Relaxed structures: P42/mnm RuO2(110) on Pm-3m NbO(110)

4 cells of RuO2(110) on 3 of NbO(110), with [001] along [1-10]; the film is strained by −0.1% and −4.3% in the plane and +2.0% along its normal. The learned potential PET-MAD placed the film on the substrate, for up to three pairs of terminations. DFT then relaxed up to 6 Å on each side of the interface, with the rest of the substrate held and the rest of the film rigid, and the same atoms of each slab alone.

The interface (36 Nb, 100 O and 32 Ru atoms), relaxed in r2SCAN+rVV10:
168
Lattice="0 5.9516 0 -12.6252 0 0 0 0 38.4" pbc="T T F"
O -8.426 1.115 6.665
O -4.218 1.115 6.665
O -0.009 1.115 6.665
Nb -10.526 1.368 7.09
Nb -6.318 1.368 7.09
Nb -2.109 1.368 7.09
O -10.533 2.928 8.252
O -6.324 2.928 8.252
O -2.116 2.928 8.252
Nb -8.42 0.096 8.415
Nb -4.211 0.096 8.415
Nb -0.003 0.096 8.415
O -8.425 4.314 9.566
O -4.216 4.314 9.566
O -0.008 4.314 9.566
Nb -10.525 1.416 9.734
Nb -6.317 1.416 9.734
Nb -2.108 1.416 9.734
Nb -10.528 4.387 9.697
Nb -6.32 4.387 9.697
Nb -2.111 4.387 9.697
O -8.419 1.402 9.913
O -4.211 1.402 9.913
O -0.002 1.402 9.913
O -10.527 5.912 11.239
O -6.319 5.912 11.239
O -2.11 5.912 11.239
Nb -12.622 3.01 11.258
Nb -8.413 3.01 11.258
Nb -4.205 3.01 11.258
Nb -10.521 1.488 12.738
O -8.417 1.488 12.738
Nb -6.313 1.488 12.738
O -4.208 1.488 12.738
Nb -2.104 1.488 12.738
O 0 1.488 12.738
Nb -10.521 4.464 12.738
O -8.417 4.464 12.738
Nb -6.313 4.464 12.738
O -4.208 4.464 12.738
Nb -2.104 4.464 12.738
O 0 4.464 12.738
O -10.516 3.021 14.238
O -6.292 2.96 14.187
O -2.125 2.968 14.181
Nb -4.224 5.95 14.182
Nb -12.597 0.002 14.253
Nb -8.419 0.011 14.261
Nb -2.141 1.427 15.63
O -0.028 4.34 15.562
O -8.424 4.378 15.622
O -4.181 4.396 15.576
Nb -6.313 1.44 15.687
O -4.215 1.417 15.668
Nb -10.511 1.498 15.713
Nb -6.28 4.419 15.708
O -8.374 1.517 15.775
Nb -2.066 4.354 15.79
O -0.03 1.392 15.857
Nb -10.578 4.434 15.915
Nb -4.18 2.997 17.009
O -6.053 0.001 17.074
O -2.279 5.932 17.06
O -10.298 0.236 17.165
Nb -0.234 2.932 17.267
Nb -8.338 3.1 17.28
O -11.637 4.361 17.749
O -8.212 4.959 18.114
O -4.079 3.959 18.668
Nb -6.252 4.783 18.747
O -9.64 2.961 18.834
Nb -10.057 4.915 18.803
Nb -2.068 4.919 18.814
O -7.003 2.94 18.931
O -0.954 3.222 19.1
O -0.874 0.366 19.295
O -6.951 0.332 19.683
O -11.273 4.86 20.457
O -5.331 1.915 20.63
O -11.359 1.837 20.656
O -8.948 4.81 20.748
O -5.131 4.853 20.687
Ru -0.65 1.845 20.804
Ru -7.363 1.919 20.822
O -2.513 1.883 20.824
O -2.651 4.865 20.773
Ru -3.966 0.607 20.901
Ru -9.883 3.056 20.875
Ru -3.921 3.254 20.884
Ru -0.575 4.791 20.85
Ru -9.93 0.629 20.954
Ru -7.082 4.759 21.111
O -0.549 0.351 22.076
O -0.546 3.302 22.102
O -7.085 0.469 22.169
O -7.117 3.257 22.234
O -10.091 0.242 22.846
O -3.827 0.278 22.822
O -10.094 3.227 22.783
O -3.844 3.246 22.797
O -1.916 1.773 24.044
O -5.744 4.753 24.046
O -1.885 4.751 24.039
Ru -6.976 0.315 24.104
Ru -0.645 0.302 24.069
O -12.005 1.773 24.089
Ru -10.12 1.777 24.101
O -5.694 1.773 24.109
Ru -3.807 1.77 24.085
Ru -6.975 3.24 24.138
Ru -0.644 3.252 24.072
Ru -10.123 4.718 24.075
Ru -3.814 4.73 24.061
O -12.041 4.751 24.077
O -8.2 4.753 24.11
O -8.245 1.776 24.166
O -10.121 0.274 25.368
O -3.808 0.274 25.368
O -10.121 3.25 25.368
O -3.808 3.25 25.368
O -6.969 0.275 26.022
O -0.656 0.275 26.022
O -6.969 3.251 26.022
O -0.656 3.251 26.022
Ru -10.126 0.275 27.334
Ru -3.813 0.275 27.334
O -11.368 1.763 27.306
O -8.882 1.763 27.311
Ru -6.969 1.763 27.284
O -5.056 1.763 27.306
O -2.57 1.763 27.311
Ru -0.656 1.763 27.284
Ru -10.126 3.251 27.334
Ru -3.813 3.251 27.334
O -11.368 4.739 27.306
O -8.882 4.739 27.311
Ru -6.969 4.738 27.284
O -5.056 4.739 27.306
O -2.57 4.739 27.311
Ru -0.656 4.738 27.284
O -6.966 0.275 28.547
O -0.653 0.275 28.547
O -6.966 3.25 28.547
O -0.653 3.25 28.547
O -10.128 0.272 29.284
O -3.815 0.272 29.284
O -10.128 3.248 29.284
O -3.815 3.248 29.284
Ru -6.971 0.271 30.416
Ru -0.658 0.271 30.416
Ru -6.971 3.247 30.416
Ru -0.658 3.247 30.416
O -12.051 1.761 30.581
Ru -10.128 1.761 30.611
O -8.203 1.759 30.576
O -5.738 1.761 30.581
Ru -3.815 1.761 30.611
O -1.89 1.759 30.576
O -12.051 4.736 30.581
Ru -10.128 4.737 30.611
O -8.203 4.735 30.576
O -5.738 4.736 30.581
Ru -3.815 4.737 30.611
O -1.89 4.735 30.576
O -10.128 0.273 31.768
O -3.815 0.273 31.768
O -10.128 3.249 31.768
O -3.815 3.249 31.768

The strained slab of P42/mnm RuO2(110) alone (64 O and 32 Ru atoms), relaxed in r2SCAN+rVV10:
96
Lattice="0 5.9516 0 -12.6252 0 0 0 0 25.6" pbc="T T F"
O -7.155 0.443 6.621
O -0.842 3.418 6.621
O -0.841 0.443 6.903
O -7.154 3.418 6.903
Ru -7.155 1.848 7.935
Ru -0.839 2.013 7.935
Ru -0.842 4.824 7.935
Ru -7.152 4.989 7.935
O -9.086 1.909 8.016
O -5.224 1.909 8.014
O -11.533 1.952 8.013
O -2.77 1.952 8.016
O -11.536 4.884 8.014
O -9.083 4.928 8.016
O -5.22 4.928 8.013
O -2.773 4.884 8.016
Ru -10.327 0.441 8.186
Ru -3.98 0.444 8.186
Ru -10.292 3.42 8.186
Ru -4.014 3.417 8.186
O -7.152 0.443 9.343
O -0.841 0.442 9.262
O -7.153 3.418 9.262
O -0.84 3.418 9.343
O -10.325 0.442 10.039
O -3.985 0.442 10.039
O -10.298 3.418 10.039
O -4.013 3.418 10.039
Ru -0.842 0.443 11.205
Ru -7.155 3.418 11.205
Ru -7.155 0.443 11.267
O -12.218 1.926 11.263
Ru -10.311 1.93 11.315
O -8.404 1.935 11.259
O -5.905 1.935 11.267
Ru -3.998 1.93 11.315
O -2.092 1.926 11.264
Ru -0.842 3.418 11.267
O -12.218 4.911 11.267
Ru -10.311 4.906 11.315
O -8.404 4.902 11.264
O -5.905 4.902 11.263
Ru -3.998 4.906 11.315
O -2.092 4.911 11.259
O -10.31 0.442 12.563
O -3.998 0.442 12.563
O -10.31 3.418 12.563
O -3.998 3.418 12.563
O -7.158 0.443 13.216
O -0.846 0.443 13.216
O -7.158 3.419 13.216
O -0.846 3.419 13.216
Ru -10.315 0.443 14.528
Ru -4.003 0.443 14.528
O -11.557 1.931 14.501
O -9.072 1.931 14.505
Ru -7.158 1.931 14.478
O -5.245 1.931 14.501
O -2.759 1.931 14.505
Ru -0.846 1.931 14.478
Ru -10.315 3.419 14.528
Ru -4.003 3.419 14.528
O -11.557 4.907 14.501
O -9.072 4.907 14.505
Ru -7.158 4.906 14.478
O -5.245 4.907 14.501
O -2.759 4.907 14.505
Ru -0.846 4.906 14.478
O -7.155 0.443 15.742
O -0.843 0.443 15.742
O -7.155 3.418 15.742
O -0.843 3.418 15.742
O -10.317 0.44 16.478
O -4.005 0.44 16.478
O -10.317 3.416 16.478
O -4.005 3.416 16.478
Ru -7.16 0.439 17.611
Ru -0.848 0.439 17.611
Ru -7.16 3.415 17.611
Ru -0.848 3.415 17.611
O -12.24 1.929 17.775
Ru -10.317 1.929 17.806
O -8.392 1.927 17.771
O -5.927 1.929 17.775
Ru -4.005 1.929 17.806
O -2.08 1.927 17.771
O -12.24 4.904 17.775
Ru -10.317 4.905 17.806
O -8.392 4.903 17.771
O -5.927 4.904 17.775
Ru -4.005 4.905 17.806
O -2.08 4.903 17.771
O -10.317 0.441 18.963
O -4.005 0.441 18.963
O -10.317 3.417 18.963
O -4.005 3.417 18.963
